Relaxed point defects in ZnSnSbAs (Cc)

Each is one defect in a periodic cell, named by the atoms that it adds and removes. Nearby atoms may have rearranged, and its site needn't be the most stable one. Unless it was free, the lattice is the bulk crystal's, which may come from another functional.

Ti in place of one Zn atom (As12Sb12Sn12TiZn11, charge +1, atomic moments summing to 0.8 μB), loosely relaxed in r2SCAN+rVV10:
48
Lattice="-4.2725 -8.5743 6.0635 4.2725 -8.5743 -6.0635 8.5898 -4.2871 6.062" pbc="T T T"
Sb 4.293 -9.583 -4.524
Sn 6.677 -9.557 -3.006
Sn 2.313 -5.277 -3.008
Sb 6.402 -11.918 -1.524
As 2.373 -11.683 -1.53
Sb 2.132 -7.628 -1.504
Sn 8.736 -11.887 0.029
Sn 0.218 -11.84 -0.029
Zn 4.284 -11.661 0.007
Sn 4.501 -7.598 0.002
Sn 0.219 -3.337 -0.013
As 8.777 -14.049 1.512
Sb 4.299 -13.812 1.515
As 4.505 -9.751 1.504
Sb -0.002 -9.51 1.517
Sb 8.556 -9.528 1.524
As 0.223 -5.482 1.513
Sb 4.281 -5.249 1.506
As 0.233 -13.949 1.568
Zn 6.431 -18.326 3.011
Zn 10.694 -14.051 3.033
Sn 6.648 -13.852 3.041
Zn 6.418 -9.776 3.038
Sn 2.368 -9.566 3.025
Zn 2.155 -5.493 3.024
Sn 6.645 -5.326 3.003
Sn -1.929 -5.248 3.01
Zn 2.201 -14.047 3.07
Sb 6.428 -16.201 4.549
As 2.375 -15.979 4.546
As -1.909 -11.688 4.54
As 6.655 -11.694 4.533
Sb -2.073 -7.617 4.538
As 2.393 -7.41 4.518
Sb 2.155 -11.898 4.561
Sb 6.431 -7.636 4.565
Ti 8.561 -20.187 6.067
Zn 4.3 -15.96 6.069
Sn 4.521 -11.88 6.061
Zn 0.014 -11.681 6.063
Zn 8.574 -11.664 6.054
Sn 0.281 -7.591 6.075
Zn 4.291 -7.383 6.064
As 4.52 -14.037 7.562
As 0.235 -9.76 7.557
Sb 4.297 -9.535 7.573
Zn 6.446 -14.091 9.065
As 2.318 -11.722 10.575

Ti in place of one Zn atom (As12Sb12Sn12TiZn11, charge +2), relaxed in HSE06:
48
Lattice="-4.2725 -8.5743 6.0635 4.2725 -8.5743 -6.0635 8.5898 -4.2871 6.062" pbc="T T T"
Sb 4.343 -9.592 -4.548
Sn 6.704 -9.551 -2.991
Sn 2.29 -5.287 -3.004
Sb 6.451 -11.898 -1.521
As 2.378 -11.686 -1.532
Sb 2.155 -7.602 -1.487
Sn 0.209 -11.82 -0.067
Sn 0.178 -3.354 -0.053
Zn 4.314 -11.666 0.014
Sn 4.506 -7.594 0.01
Sn 8.756 -11.866 0.061
As 8.778 -14.035 1.508
As 0.198 -13.946 1.533
Sb 4.316 -13.822 1.513
As 4.493 -9.734 1.507
Sb 0.007 -9.534 1.535
Sb 8.569 -9.524 1.522
As 0.196 -5.454 1.531
Sb 4.297 -5.264 1.516
Zn 6.468 -18.315 3.012
Zn 2.202 -14.052 3.049
Zn 10.701 -14.016 3.041
Sn 6.649 -13.855 3.033
Zn 6.426 -9.79 3.037
Sn 2.366 -9.575 3.026
Zn 2.16 -5.477 3.031
Sn 6.657 -5.345 2.996
Sn -1.971 -5.231 3.003
Sb 6.441 -16.181 4.538
As 2.361 -15.984 4.546
Sb 2.152 -11.895 4.542
As 6.647 -11.72 4.537
Sb 6.413 -7.627 4.547
As 2.336 -7.426 4.517
As -1.931 -11.707 4.551
Sb -2.107 -7.593 4.567
Sn 4.506 -11.882 6.035
Ti 8.565 -20.218 6.093
Zn 4.313 -15.955 6.067
Zn 0.019 -11.703 6.064
Zn 8.576 -11.674 6.067
Sn 0.264 -7.595 6.116
Zn 4.268 -7.381 6.057
Sb 4.306 -9.556 7.541
As 4.509 -14.011 7.554
As 0.236 -9.767 7.566
Zn 6.432 -14.093 9.068
As 2.36 -11.744 10.596

Ti in place of one Zn atom (As12Sb12Sn12TiZn11, charge +1, atomic moments summing to 0.9 μB), relaxed in HSE06:
48
Lattice="-4.2725 -8.5743 6.0635 4.2725 -8.5743 -6.0635 8.5898 -4.2871 6.062" pbc="T T T"
Sb 4.305 -9.604 -4.538
Sn 6.667 -9.559 -3.016
Sn 2.313 -5.29 -3.015
Sb 6.414 -11.894 -1.524
As 2.36 -11.699 -1.534
Sb 2.146 -7.608 -1.503
Sn 8.735 -11.88 0.029
Sn 0.216 -11.836 -0.037
Zn 4.289 -11.668 0.011
Sn 4.498 -7.6 -0.006
Sn 0.217 -3.33 -0.027
As 8.765 -14.028 1.514
Sb 4.309 -13.838 1.503
As 4.49 -9.731 1.506
Sb 0.011 -9.535 1.517
Sb 8.57 -9.545 1.519
As 0.206 -5.452 1.511
Sb 4.291 -5.276 1.502
As 0.219 -13.925 1.558
Zn 6.446 -18.315 3.024
Zn 10.704 -14.039 3.033
Sn 6.639 -13.86 3.04
Zn 6.426 -9.768 3.041
Sn 2.363 -9.571 3.028
Zn 2.157 -5.482 3.029
Sn -1.934 -5.261 3.017
Sn 6.644 -5.333 3.005
Zn 2.205 -14.035 3.065
As 2.359 -15.994 4.539
As -1.918 -11.711 4.534
As 6.647 -11.713 4.533
As 2.379 -7.424 4.523
Sb 6.44 -16.178 4.559
Sb 2.163 -11.88 4.559
Sb -2.071 -7.595 4.553
Sb 6.443 -7.619 4.565
Ti 8.556 -20.196 6.073
Zn 4.3 -15.964 6.074
Sn 4.519 -11.876 6.054
Zn 0.02 -11.69 6.069
Zn 8.581 -11.671 6.063
Sn 0.275 -7.593 6.075
Zn 4.299 -7.393 6.074
As 4.509 -14.014 7.563
As 0.229 -9.743 7.565
Sb 4.313 -9.56 7.572
Zn 6.448 -14.078 9.074
As 2.299 -11.746 10.575

Ti in place of one Zn atom (As12Sb12Sn12TiZn11, atomic moments summing to 1.6 μB), relaxed in HSE06:
48
Lattice="-4.2725 -8.5743 6.0635 4.2725 -8.5743 -6.0635 8.5898 -4.2871 6.062" pbc="T T T"
Sb 4.287 -9.604 -4.49
Sn 6.649 -9.582 -3.011
Sn 2.331 -5.263 -3.002
Sb 6.418 -11.902 -1.498
As 2.347 -11.719 -1.524
Sb 2.136 -7.602 -1.516
Sn 0.22 -11.872 -0.002
Sn 8.766 -11.886 0.003
Zn 4.28 -11.673 0.017
Sn 4.487 -7.602 -0.017
Sn 0.217 -3.302 0.004
As 8.775 -14.026 1.513
Sb 4.301 -13.845 1.512
As 4.489 -9.727 1.509
Sb 8.587 -9.561 1.52
Sb 0.018 -9.539 1.495
As 0.216 -5.447 1.498
Sb 4.288 -5.279 1.488
As 0.209 -13.946 1.585
Zn 6.425 -18.307 3.003
Sn 6.644 -13.868 3.038
Zn 6.437 -9.757 3.038
Sn 2.357 -9.569 3.029
Zn 2.159 -5.477 3.031
Sn -1.912 -5.277 3.015
Sn 6.63 -5.308 3.006
Zn 10.702 -14.062 3.055
Zn 2.187 -14.035 3.072
As 2.358 -16.004 4.54
As -1.933 -11.691 4.543
As 6.645 -11.712 4.528
Sb -2.063 -7.605 4.508
As 2.385 -7.423 4.525
Sb 6.451 -16.183 4.566
Sb 2.168 -11.879 4.57
Sb 6.457 -7.606 4.561
Sn 0.251 -7.585 6.043
Ti 8.564 -20.218 6.07
Zn 4.299 -15.976 6.075
Sn 4.523 -11.872 6.065
Zn 0.013 -11.674 6.07
Zn 8.586 -11.663 6.059
Zn 4.315 -7.395 6.069
As 4.502 -14.021 7.562
As 0.211 -9.718 7.555
Sb 4.323 -9.552 7.58
Zn 6.467 -14.068 9.062
As 2.294 -11.716 10.525

Ti in place of one Zn atom (As12Sb12Sn12TiZn11, charge -1, atomic moments summing to 1 μB), relaxed in HSE06:
48
Lattice="-4.2725 -8.5743 6.0635 4.2725 -8.5743 -6.0635 8.5898 -4.2871 6.062" pbc="T T T"
Sb 4.247 -9.427 -4.455
Sn 6.625 -9.558 -3.018
Sn 2.346 -5.281 -2.982
Sb 6.408 -11.902 -1.515
As 2.338 -11.718 -1.522
Sb 2.121 -7.617 -1.497
Sn 8.757 -11.877 -0.005
Zn 4.274 -11.658 0.011
Sn 4.478 -7.602 -0.016
Sn 0.245 -11.938 0.076
Sn 0.252 -3.224 0.099
As 8.765 -14.025 1.505
Sb 4.286 -13.837 1.506
As 4.486 -9.72 1.519
Sb 8.589 -9.568 1.537
Sb 0.022 -9.523 1.455
As 0.232 -5.468 1.492
Sb 4.276 -5.273 1.482
As 0.233 -14.108 1.612
Zn 6.415 -18.272 2.996
Sn 6.635 -13.875 3.035
Zn -2.094 -9.8 2.985
Sn 2.334 -9.557 3.017
Zn 2.15 -5.501 3.039
Sn -1.89 -5.282 3.021
Sn 6.622 -5.316 3.003
Zn 2.194 -14.068 3.093
Zn 10.675 -14.066 3.071
Zn 6.434 -9.732 3.051
As -1.934 -11.688 4.537
As 6.631 -11.709 4.519
Sb -2.075 -7.629 4.483
As 2.391 -7.431 4.54
Sb 6.482 -16.176 4.587
As 2.376 -16.013 4.577
Sb 2.157 -11.878 4.552
Sb 6.501 -7.596 4.588
Ti 8.562 -20.207 6.009
Zn 8.57 -11.64 6.044
Sn 0.233 -7.58 6.035
Zn 4.325 -15.988 6.088
Sn 4.508 -11.872 6.06
Zn 0.007 -11.663 6.06
Zn 4.336 -7.403 6.061
As 4.504 -14.02 7.565
As 0.202 -9.708 7.552
Sb 4.329 -9.554 7.582
As 2.278 -11.704 10.495

Ti in place of one Zn atom (As12Sb12Sn12TiZn11, charge -2, atomic moments summing to 1.5 μB), relaxed in HSE06:
48
Lattice="-4.2725 -8.5743 6.0635 4.2725 -8.5743 -6.0635 8.5898 -4.2871 6.062" pbc="T T T"
Sb 4.171 -9.313 -4.453
Sn 6.56 -9.537 -3.04
Sn 2.347 -5.298 -2.974
Sb 6.373 -11.887 -1.537
As 2.314 -11.742 -1.524
Sb 2.108 -7.64 -1.483
Sn 8.772 -11.883 -0.054
Zn 4.25 -11.659 0.004
Sn 4.469 -7.592 -0.005
Sn 0.239 -11.986 0.1
Sn 0.268 -3.176 0.143
Sb 0.035 -9.538 1.416
As 8.776 -14.024 1.491
Sb 4.277 -13.84 1.505
As 4.484 -9.722 1.522
Sb 8.611 -9.589 1.517
As 0.238 -5.477 1.467
Sb 4.266 -5.263 1.5
As 0.257 -14.162 1.639
Zn 6.408 -18.281 2.989
Sn 6.645 -13.886 3.023
Zn 6.454 -9.726 3.029
Sn 2.326 -9.55 3.016
Zn 2.122 -5.503 3.044
Sn -1.88 -5.307 3.017
Sn 6.637 -5.296 3.014
Zn 2.207 -14.068 3.121
Zn 10.645 -14.082 3.093
Sb -2.058 -7.681 4.436
As -1.943 -11.681 4.53
As 6.626 -11.707 4.501
Sb 6.488 -16.185 4.587
As 2.374 -16.018 4.598
Sb 2.152 -11.871 4.563
Sb 6.545 -7.595 4.578
As 2.399 -7.429 4.554
Ti 8.638 -20.177 5.978
Zn 8.552 -11.64 6.035
Sn 0.223 -7.587 6.028
Zn 4.373 -7.4 6.046
Zn 4.331 -16 6.094
Sn 4.513 -11.867 6.061
Zn -0.016 -11.658 6.064
As 4.509 -14.023 7.554
As 0.176 -9.705 7.566
Sb 4.333 -9.547 7.576
Zn 6.511 -14.124 9.009
As 2.355 -11.679 10.511

Ti in place of one Zn atom (As12Sb12Sn12TiZn11, charge -4), loosely relaxed in HSE06:
48
Lattice="-4.2725 -8.5743 6.0635 4.2725 -8.5743 -6.0635 8.5898 -4.2871 6.062" pbc="T T T"
Sb 4.152 -9.549 -4.318
Sn 2.733 -5.142 -3.319
Sn 6.579 -9.544 -2.986
Zn 1.987 -9.732 -2.803
Sb 2.066 -7.399 -1.619
Sb 6.302 -11.889 -1.466
As 2.145 -11.722 -1.404
Sn 8.748 -11.872 -0.057
Zn 4.137 -11.633 0.027
Sn 4.355 -7.561 -0.034
Sn 0.239 -3.197 0.117
Sn 0.134 -12.217 0.383
Sb 0.015 -9.471 1.35
As 0.818 -14.765 1.477
As 8.804 -14.007 1.517
Sb 4.337 -13.824 1.538
As 4.443 -9.677 1.524
As 0.19 -5.393 1.526
Sb 4.26 -5.233 1.503
Sb 8.677 -9.628 1.59
Zn 6.369 -18.19 2.963
Zn -2.033 -9.817 2.96
Zn 6.452 -9.727 2.993
Sn 2.269 -9.48 2.997
Sn 6.66 -5.251 3.027
Sn 6.685 -13.906 3.063
Zn 2.132 -5.453 3.05
Sn -1.957 -5.233 3.085
Zn 2.326 -14.044 3.213
As 6.667 -20.16 4.445
Sb -2.298 -7.678 4.427
As -2.026 -11.724 4.516
As 6.615 -11.682 4.501
Sb 2.069 -11.807 4.571
Sb 6.513 -7.589 4.568
As 2.378 -7.387 4.571
Sb 6.485 -16.19 4.656
As 2.331 -16.024 4.664
Ti 8.539 -20.479 6.009
Sn 4.477 -11.874 6.043
Zn 8.571 -11.532 6.038
Sn 0.097 -7.535 5.954
Zn 4.295 -16.071 6.139
Zn -0.131 -11.6 6.065
Zn 4.361 -7.37 6.056
As 4.524 -14.038 7.538
As 0.132 -9.642 7.55
Sb 4.292 -9.535 7.557

Ti in place of one Zn atom (As12Sb12Sn12TiZn11, charge -3, atomic moments summing to 0.9 μB), relaxed in HSE06:
48
Lattice="-4.2725 -8.5743 6.0635 4.2725 -8.5743 -6.0635 8.5898 -4.2871 6.062" pbc="T T T"
Sb 4.205 -9.467 -4.394
Sn 2.739 -5.085 -3.245
Sn 6.607 -9.543 -3.001
Zn 2.076 -9.728 -2.851
Sb 2.073 -7.405 -1.638
Sb 6.389 -11.893 -1.484
As 2.205 -11.712 -1.435
Sn 4.363 -7.592 -0.058
Sn 8.72 -11.859 0.048
Zn 4.211 -11.644 0
Sn 0.182 -3.198 0.141
Sn 0.209 -12.214 0.377
Sb -0.014 -9.492 1.352
As 0.795 -14.799 1.515
As 8.82 -14.037 1.528
As 4.438 -9.692 1.52
As 0.178 -5.438 1.508
Sb 4.246 -5.256 1.459
Sb 4.352 -13.802 1.559
Sb 8.685 -9.597 1.646
Zn 6.405 -18.167 3
Zn -2.058 -9.766 2.99
Zn 6.427 -9.728 3.012
Sn 2.246 -9.504 2.976
Zn 2.13 -5.467 3.042
Sn 6.596 -5.309 2.969
Sn 6.698 -13.905 3.065
Sn -1.927 -5.214 3.061
Zn 2.326 -14.066 3.218
As 6.593 -11.696 4.507
Sb -2.178 -7.604 4.467
Sb 2.054 -11.825 4.55
As -2.08 -11.661 4.569
Sb 6.468 -7.584 4.578
As 2.332 -7.409 4.556
Sb 6.525 -16.166 4.682
As 2.36 -16.042 4.667
Ti 8.443 -20.366 5.931
Sn 4.446 -11.884 6.033
Zn 8.575 -11.58 6.018
Sn 0.138 -7.532 6.027
Zn 4.32 -16.073 6.143
Zn -0.136 -11.596 6.06
Zn 4.3 -7.386 6.051
As 4.499 -14.027 7.555
As 0.178 -9.656 7.561
Sb 4.318 -9.55 7.567
As 2.167 -11.679 10.427

Mn in place of one Zn atom (As12MnSb12Sn12Zn11, charge +3, atomic moments summing to 3.8 μB), loosely relaxed in r2SCAN+rVV10:
48
Lattice="-4.2725 -8.5743 6.0635 4.2725 -8.5743 -6.0635 8.5898 -4.2871 6.062" pbc="T T T"
Sb 4.304 -9.55 -4.533
Zn 2.125 -9.76 -3.011
Sn 6.664 -9.562 -3.014
Sn 2.357 -5.29 -3.025
Sb 6.429 -11.913 -1.493
As 2.39 -11.698 -1.514
Sb 2.125 -7.622 -1.486
Sn 0.221 -11.862 -0.031
Sn 8.801 -11.869 -0.008
Zn 4.298 -11.668 0.022
Sn 4.504 -7.599 -0.012
Zn -0.003 -7.359 0.011
Sn 0.181 -3.329 -0.039
As 8.834 -14.031 1.491
As 4.522 -9.743 1.52
Sb -0.024 -9.519 1.546
Sb 8.59 -9.526 1.53
As 0.209 -5.446 1.548
Sb 4.246 -5.253 1.519
As 0.292 -13.997 1.554
Sb 4.306 -13.81 1.554
Zn 6.443 -18.327 2.987
Sn 6.69 -13.851 3.013
Zn 6.441 -9.799 3.026
Sn 2.358 -9.575 3.019
Zn 2.143 -5.497 3.041
Sn -1.968 -5.252 3.009
Sn 6.634 -5.304 2.961
Zn 2.201 -14.047 3.091
Sb 6.442 -16.201 4.543
As 6.683 -11.702 4.538
Sb -2.174 -7.643 4.548
Sb 6.4 -7.619 4.534
As 2.34 -7.419 4.542
As 2.388 -15.989 4.564
Sb 2.139 -11.891 4.591
As -1.916 -11.706 4.551
Zn 4.324 -15.966 6.049
Sn 4.531 -11.887 6.033
Zn 4.267 -7.361 6.046
Mn 8.509 -20.178 6.09
Zn -0.002 -11.662 6.07
Sn 0.196 -7.589 6.08
As 4.52 -14.041 7.545
Sb 4.282 -9.532 7.547
As 0.227 -9.748 7.575
Zn 6.416 -14.127 9.067
As 2.399 -11.713 10.538

Mn in place of one Zn atom (As12MnSb12Sn12Zn11, charge +1, atomic moments summing to 3.8 μB), loosely relaxed in r2SCAN+rVV10:
48
Lattice="-4.2725 -8.5743 6.0635 4.2725 -8.5743 -6.0635 8.5898 -4.2871 6.062" pbc="T T T"
Sb 4.259 -9.551 -4.505
Sn 6.648 -9.545 -3.018
Sn 2.342 -5.284 -3.017
Sb 6.411 -11.902 -1.519
As 2.377 -11.699 -1.523
Sb 2.124 -7.63 -1.49
Sn 0.218 -11.886 -0.028
Sn 8.774 -11.893 -0.005
Zn 4.296 -11.66 0.016
Sn 4.5 -7.594 0.003
Sn 0.195 -3.304 -0.028
As 8.794 -14.049 1.498
Sb 4.305 -13.811 1.526
As 4.511 -9.746 1.509
Sb 0.001 -9.536 1.529
Sb 8.581 -9.548 1.522
As 0.229 -5.454 1.501
Sb 4.269 -5.244 1.505
As 0.272 -14.001 1.583
Zn 6.433 -18.354 2.996
Zn 10.689 -14.054 3.047
Sn 6.669 -13.864 3.03
Zn 6.44 -9.791 3.031
Sn 2.373 -9.557 3.03
Zn 2.146 -5.472 3.034
Sn -1.922 -5.254 2.994
Sn 6.635 -5.313 2.991
Zn 2.213 -14.039 3.087
Sb 6.436 -16.214 4.543
As -1.914 -11.684 4.544
As 6.661 -11.713 4.534
Sb -2.136 -7.593 4.541
Sb 6.42 -7.637 4.54
As 2.361 -7.398 4.523
As 2.381 -15.977 4.558
Sb 2.151 -11.884 4.574
Mn 8.536 -20.182 6.083
Zn 4.316 -15.977 6.073
Sn 4.524 -11.886 6.058
Zn 0.004 -11.664 6.07
Zn 8.577 -11.662 6.062
Sn 0.229 -7.582 6.061
Zn 4.283 -7.384 6.05
As 4.524 -14.039 7.566
As 0.216 -9.741 7.556
Sb 4.3 -9.538 7.566
Zn 6.447 -14.079 9.074
As 2.363 -11.733 10.57

Mn in place of one Zn atom (As12MnSb12Sn12Zn11, charge -1, atomic moments summing to 3.8 μB), loosely relaxed in r2SCAN+rVV10:
48
Lattice="-4.2725 -8.5743 6.0635 4.2725 -8.5743 -6.0635 8.5898 -4.2871 6.062" pbc="T T T"
Sb 4.246 -9.426 -4.52
Zn 2.128 -9.785 -3.022
Sn 6.617 -9.554 -3.03
Sn 2.373 -5.274 -3.016
Sb 6.406 -11.914 -1.519
As 2.355 -11.7 -1.521
Sb 2.121 -7.629 -1.512
Sn 8.776 -11.888 -0.017
Zn 4.278 -11.662 0.008
Sn 4.489 -7.594 -0.004
Sn 0.238 -11.916 0.065
Sn 0.232 -3.266 0.075
As 8.796 -14.047 1.498
Sb 4.292 -13.819 1.521
As 4.504 -9.743 1.513
Sb 8.589 -9.553 1.525
Sb 0 -9.506 1.487
As 0.223 -5.494 1.501
Sb 4.277 -5.244 1.506
As 0.264 -14.115 1.558
Zn 6.414 -18.319 3.006
Sn 6.661 -13.864 3.025
Zn -2.114 -9.788 3.016
Zn 6.442 -9.758 3.03
Sn 2.347 -9.552 3.022
Zn 2.141 -5.496 3.029
Sn -1.907 -5.285 3.036
Sn 6.642 -5.295 3.01
Zn 2.185 -14.056 3.077
As -1.926 -11.688 4.539
As 6.643 -11.697 4.518
Sb -2.156 -7.644 4.526
As 2.38 -7.409 4.538
Sb 6.463 -16.195 4.562
As 2.385 -15.99 4.565
Sb 2.147 -11.892 4.56
Sb 6.466 -7.621 4.564
Mn 8.542 -20.194 6.031
Zn 8.572 -11.655 6.037
Sn 0.211 -7.588 6.041
Zn 4.312 -7.391 6.049
Zn 4.321 -15.98 6.074
Sn 4.514 -11.88 6.066
Zn -0.003 -11.657 6.063
As 4.524 -14.045 7.563
As 0.214 -9.736 7.562
Sb 4.309 -9.53 7.58
As 2.352 -11.694 10.538

Mn in place of one Zn atom (As12MnSb12Sn12Zn11, charge -3, atomic moments summing to 3.8 μB), loosely relaxed in r2SCAN+rVV10:
48
Lattice="-4.2725 -8.5743 6.0635 4.2725 -8.5743 -6.0635 8.5898 -4.2871 6.062" pbc="T T T"
Sb 4.194 -9.435 -4.497
Sn 6.581 -9.566 -3.018
Sn 2.378 -5.278 -3.014
Sb 6.358 -11.928 -1.518
As 2.317 -11.719 -1.509
Sb 2.095 -7.641 -1.516
Sn 8.802 -11.892 -0.074
Zn 4.24 -11.668 0.014
Sn 4.476 -7.587 0
Sn 0.202 -11.944 0.074
Sn 0.243 -3.256 0.08
As 8.792 -14.036 1.49
Sb 4.298 -13.829 1.51
As 4.52 -9.751 1.509
Sb 8.611 -9.557 1.504
Sb 0.001 -9.504 1.466
As 0.232 -5.484 1.503
Sb 4.28 -5.228 1.507
As 0.275 -14.147 1.558
Zn 6.394 -18.323 2.999
Sn 6.658 -13.862 3.043
Zn -2.109 -9.789 3.003
Zn 6.458 -9.744 3.014
Sn 2.36 -9.539 3.027
Zn 2.147 -5.495 3.021
Sn -1.928 -5.314 3.043
Sn 6.663 -5.254 3.033
Zn 2.191 -14.055 3.07
Zn 10.659 -14.089 3.068
As -1.918 -11.673 4.539
As 6.655 -11.666 4.507
Sb -2.214 -7.679 4.531
Sb 6.503 -7.625 4.549
As 2.438 -7.386 4.544
Sb 6.447 -16.22 4.561
As 2.377 -15.982 4.567
Sb 2.155 -11.894 4.558
Zn 8.558 -11.638 6.04
Sn 0.213 -7.591 5.999
Mn 8.578 -20.223 6.063
Zn 4.297 -15.984 6.08
Sn 4.523 -11.876 6.078
Zn -0.001 -11.646 6.063
Zn 4.361 -7.381 6.062
As 4.546 -14.061 7.552
As 0.195 -9.731 7.568
Sb 4.296 -9.51 7.576
As 2.475 -11.633 10.559

Mn in place of one Zn atom (As12MnSb12Sn12Zn11, charge -2, atomic moments summing to 3.2 μB), loosely relaxed in r2SCAN+rVV10:
48
Lattice="-4.2725 -8.5743 6.0635 4.2725 -8.5743 -6.0635 8.5898 -4.2871 6.062" pbc="T T T"
Sb 4.211 -9.425 -4.506
Sn 6.584 -9.562 -3.023
Sn 2.393 -5.278 -3.015
Sb 6.35 -11.918 -1.517
As 2.33 -11.717 -1.519
Sb 2.111 -7.642 -1.515
Sn 8.793 -11.897 -0.081
Zn 4.239 -11.667 0.021
Sn 4.474 -7.589 0
Sn 0.224 -11.939 0.071
Sn 0.242 -3.251 0.074
As 8.789 -14.033 1.491
Sb 4.292 -13.832 1.525
As 4.507 -9.741 1.517
Sb 8.615 -9.579 1.512
Sb 0.015 -9.504 1.474
As 0.233 -5.482 1.488
Sb 4.263 -5.236 1.509
As 0.282 -14.142 1.551
Zn 6.413 -18.319 3.003
Sn 6.663 -13.867 3.031
Zn -2.103 -9.784 3.001
Zn 6.464 -9.747 3.016
Sn 2.353 -9.541 3.029
Zn 2.132 -5.495 3.028
Sn -1.913 -5.31 3.035
Sn 6.654 -5.256 3.022
Zn 2.187 -14.054 3.083
Zn 10.68 -14.086 3.056
As -1.925 -11.671 4.531
As 6.645 -11.686 4.511
Sb -2.2 -7.67 4.525
As 2.409 -7.399 4.55
Sb 6.454 -16.203 4.57
As 2.373 -15.991 4.575
Sb 2.14 -11.886 4.567
Sb 6.492 -7.612 4.552
Mn 8.584 -20.212 6.048
Zn 8.569 -11.644 6.035
Sn 0.2 -7.59 6.011
Zn 4.312 -15.993 6.087
Sn 4.517 -11.88 6.067
Zn -0.017 -11.643 6.071
Zn 4.352 -7.388 6.056
As 4.532 -14.048 7.556
As 0.197 -9.723 7.576
Sb 4.301 -9.528 7.576
As 2.459 -11.65 10.568

Mn in place of one Zn atom (As12MnSb12Sn12Zn11, atomic moments summing to 4.4 μB), relaxed in r2SCAN+rVV10:
48
Lattice="-4.2725 -8.5743 6.0635 4.2725 -8.5743 -6.0635 8.5898 -4.2871 6.062" pbc="T T T"
Sb 4.285 -9.57 -4.525
Zn 2.137 -9.775 -3.024
Sn 6.645 -9.569 -3.019
Sn 2.349 -5.261 -3.017
Sb 6.411 -11.913 -1.506
As 2.356 -11.696 -1.522
Sb 2.132 -7.62 -1.517
Sn 0.218 -11.871 0.005
Sn 8.774 -11.892 -0.001
Zn 4.278 -11.669 0.011
Sn 4.495 -7.6 -0.002
Sn 0.206 -3.32 0.002
As 8.802 -14.048 1.505
Sb 4.297 -13.82 1.524
As 4.508 -9.75 1.509
Sb 0.005 -9.526 1.518
Sb 8.583 -9.539 1.513
As 0.219 -5.473 1.506
Sb 4.28 -5.251 1.506
As 0.238 -13.987 1.561
Zn 6.425 -18.332 3.004
Sn 6.663 -13.856 3.029
Zn -2.129 -9.769 3.028
Zn 6.443 -9.776 3.028
Sn 2.368 -9.562 3.033
Zn 2.147 -5.481 3.029
Sn -1.921 -5.267 3.023
Sn 6.645 -5.296 3.005
Zn 2.18 -14.038 3.069
Sb 6.442 -16.2 4.55
As 2.369 -15.985 4.542
As -1.925 -11.683 4.546
As 6.659 -11.7 4.531
Sb -2.123 -7.613 4.535
Sb 6.432 -7.628 4.545
As 2.367 -7.405 4.53
Sb 2.156 -11.893 4.573
Mn 8.534 -20.203 6.072
Zn 4.303 -15.965 6.062
Sn 4.525 -11.883 6.069
Zn 0.004 -11.666 6.069
Zn 8.587 -11.673 6.059
Sn 0.228 -7.588 6.059
Zn 4.292 -7.386 6.056
As 4.528 -14.044 7.565
As 0.223 -9.743 7.561
Sb 4.306 -9.533 7.573
As 2.335 -11.704 10.548

Mn in place of one Zn atom (As12MnSb12Sn12Zn11, charge +2, atomic moments summing to 3.2 μB), loosely relaxed in r2SCAN+rVV10:
48
Lattice="-4.2725 -8.5743 6.0635 4.2725 -8.5743 -6.0635 8.5898 -4.2871 6.062" pbc="T T T"
Sb 4.307 -9.548 -4.529
Sn 6.667 -9.565 -3.002
Sn 2.354 -5.292 -3.022
Sb 6.438 -11.921 -1.507
As 2.394 -11.697 -1.521
Sb 2.138 -7.626 -1.481
Sn 0.223 -11.869 -0.034
Sn 8.794 -11.863 0.018
Zn 4.302 -11.671 0.023
Sn 4.514 -7.596 0.007
Sn 0.186 -3.323 -0.038
As 0.288 -14.009 1.549
As 8.82 -14.031 1.497
Sb 4.309 -13.806 1.535
As 4.511 -9.752 1.503
Sb -0.013 -9.527 1.543
Sb 8.587 -9.515 1.535
As 0.215 -5.454 1.533
Sb 4.254 -5.246 1.511
Zn 6.439 -18.325 2.989
Zn 10.707 -14.043 3.046
Sn 6.682 -13.851 3.029
Zn 6.424 -9.792 3.031
Sn 2.366 -9.574 3.033
Zn 2.145 -5.494 3.045
Sn -1.96 -5.254 3
Sn 6.631 -5.299 2.983
Zn 2.203 -14.041 3.09
Sb 6.441 -16.199 4.541
As 2.377 -15.982 4.548
As -1.911 -11.701 4.547
As 6.667 -11.699 4.539
Sb -2.157 -7.641 4.542
Sb 6.407 -7.62 4.534
As 2.333 -7.414 4.526
Sb 2.147 -11.895 4.577
Zn 4.263 -7.359 6.047
Mn 8.521 -20.187 6.078
Zn 4.313 -15.969 6.053
Sn 4.523 -11.88 6.05
Zn 0.005 -11.671 6.076
Zn 8.58 -11.658 6.06
Sn 0.206 -7.59 6.091
As 4.51 -14.039 7.549
Sb 4.286 -9.525 7.549
As 0.219 -9.753 7.563
Zn 6.416 -14.124 9.058
As 2.39 -11.707 10.554
